Relaxed structures: Fm-3m PbS(110) on Pnma PrScO3(001)

2 cells of PbS(110) on 1 of PrScO3(001), with [001] along [100]; the film is strained by −2.4% and −4.4% in the plane and +3.6% along its normal. The learned potential PET-MAD placed the film on the substrate, for up to three pairs of terminations. DFT then relaxed up to 6 Å on each side of the interface, with the rest of the substrate held and the rest of the film rigid, and the same atoms of each slab alone.

The interface (42 O, 22 Pb, 14 Pr, 22 S and 14 Sc atoms), relaxed in r2SCAN+rVV10:
114
Lattice="5.8046 0 0 0 8.0379 0 0 0 56" pbc="T T F"
O 2.038 0.124 6.855
O 2.036 3.898 6.854
O 0.098 6.031 7.288
Pr 2.793 6.033 7.579
Pr 3.079 2.016 7.679
Sc 0.213 4.066 7.75
Sc 0.214 7.996 7.751
O 5.55 2.012 7.877
O 4.132 4.41 8.859
O 4.135 7.643 8.862
O 1.125 4.326 9.495
O 1.126 7.727 9.493
O 2.69 2.011 9.974
Pr 5.515 6.028 10.433
Sc 2.928 4.026 10.532
Sc 2.928 8.033 10.532
Pr 0.275 2.011 10.583
O 3.104 6.03 11.086
O 4.631 0.45 11.682
O 4.63 3.569 11.682
O 1.736 0.442 12.23
O 1.736 3.577 12.23
O 0.213 6.028 12.767
Pr 3.215 2.01 13.272
Sc 0 0 13.351
Sc 0 4.019 13.351
Pr 2.59 6.028 13.429
O 5.592 2.01 13.934
O 4.069 4.461 14.472
O 4.069 7.596 14.472
O 1.167 4.461 15.034
O 1.167 7.596 15.034
O 2.689 2.01 15.572
Pr 5.492 6.028 16.076
Sc 2.902 0 16.155
Pr 0.312 2.01 16.234
Sc 2.902 4.019 16.155
O 3.115 6.028 16.739
O 4.638 0.442 17.276
O 4.638 3.577 17.276
O 1.736 0.442 17.838
O 1.736 3.577 17.838
O 0.213 6.028 18.376
Pr 3.215 2.01 18.881
Sc 0 0 18.959
Sc 0 4.019 18.959
Pr 2.59 6.028 19.038
O 5.592 2.01 19.543
O 4.069 4.461 20.08
O 4.069 7.596 20.08
O 1.202 4.443 20.623
O 1.198 7.61 20.633
O 2.708 2.004 21.213
Pr 5.487 6.016 21.675
Sc 2.915 0.007 21.766
Pr 0.324 2.009 21.839
Sc 2.915 4.008 21.772
O 3.082 6.023 22.349
O 4.761 0.243 22.732
O 4.766 3.749 22.709
O 1.741 3.55 23.497
O 1.803 0.421 23.551
O 0.276 6.027 24.055
Sc 5.702 0.004 24.459
Sc 5.689 3.993 24.482
Pr 2.615 6.099 24.614
Pr 2.94 2.076 24.847
O 5.359 1.992 24.867
O 3.91 4.291 25.426
O 4.124 7.612 25.682
S 1.2 4.515 26.929
S 1.493 0.483 27.011
Pb 4.744 1.055 27.401
Pb 4.445 5.161 27.479
Pb 1.68 7.038 29.448
Pb 1.593 3.041 29.466
S 4.656 7.306 29.607
S 4.5 3.213 29.667
S 1.68 0.967 31.566
S 1.615 4.985 31.65
Pb 4.564 1.132 31.709
Pb 4.543 5.136 31.719
Pb 1.649 3.127 33.888
S 4.552 3.127 33.888
Pb 1.649 7.146 33.888
S 4.552 7.146 33.888
S 1.649 1.118 36.065
Pb 4.552 1.118 36.065
S 1.649 5.137 36.065
Pb 4.552 5.137 36.065
Pb 1.649 3.127 38.242
S 4.552 3.127 38.242
Pb 1.649 7.146 38.242
S 4.552 7.146 38.242
S 1.649 1.118 40.419
Pb 4.552 1.118 40.419
S 1.649 5.137 40.419
Pb 4.552 5.137 40.419
Pb 1.649 3.127 42.596
S 4.552 3.127 42.596
Pb 1.649 7.146 42.596
S 4.552 7.146 42.596
S 1.649 1.119 44.648
S 1.649 5.137 44.648
Pb 4.546 1.119 44.677
Pb 4.546 5.138 44.677
Pb 1.656 3.128 47.059
Pb 1.656 7.147 47.059
S 4.54 3.13 47.152
S 4.54 7.149 47.152
S 1.576 1.117 48.96
Pb 4.656 1.119 49.05
S 1.576 5.136 48.96
Pb 4.656 5.138 49.05

The strained slab of Fm-3m PbS(110) alone (22 Pb and 22 S atoms), relaxed in r2SCAN+rVV10:
44
Lattice="5.8046 0 0 0 8.0379 0 0 0 35.84" pbc="T T F"
Pb 4.639 1.096 7.106
Pb 4.635 5.113 7.112
S 1.556 1.089 7.198
S 1.55 5.111 7.195
S 4.509 3.096 9.015
S 4.512 7.121 9.013
Pb 1.622 3.102 9.106
Pb 1.625 7.125 9.107
S 1.612 1.092 11.518
Pb 4.528 1.087 11.486
S 1.608 5.114 11.517
Pb 4.53 5.109 11.481
Pb 1.619 3.099 13.573
S 4.521 3.099 13.573
Pb 1.619 7.117 13.573
S 4.521 7.117 13.573
S 1.619 1.089 15.749
Pb 4.521 1.089 15.749
S 1.619 5.108 15.749
Pb 4.521 5.108 15.749
Pb 1.619 3.099 17.926
S 4.521 3.099 17.926
Pb 1.619 7.117 17.926
S 4.521 7.117 17.926
S 1.619 1.089 20.103
Pb 4.521 1.089 20.103
S 1.619 5.108 20.103
Pb 4.521 5.108 20.103
Pb 1.619 3.099 22.28
S 4.521 3.099 22.28
Pb 1.619 7.117 22.28
S 4.521 7.117 22.28
S 1.619 1.09 24.333
S 1.619 5.109 24.333
Pb 4.515 1.09 24.361
Pb 4.515 5.109 24.361
Pb 1.625 3.099 26.744
Pb 1.625 7.118 26.744
S 4.509 3.101 26.837
S 4.509 7.12 26.837
S 1.546 1.088 28.645
S 1.546 5.107 28.645
Pb 4.626 1.09 28.734
Pb 4.626 5.109 28.734
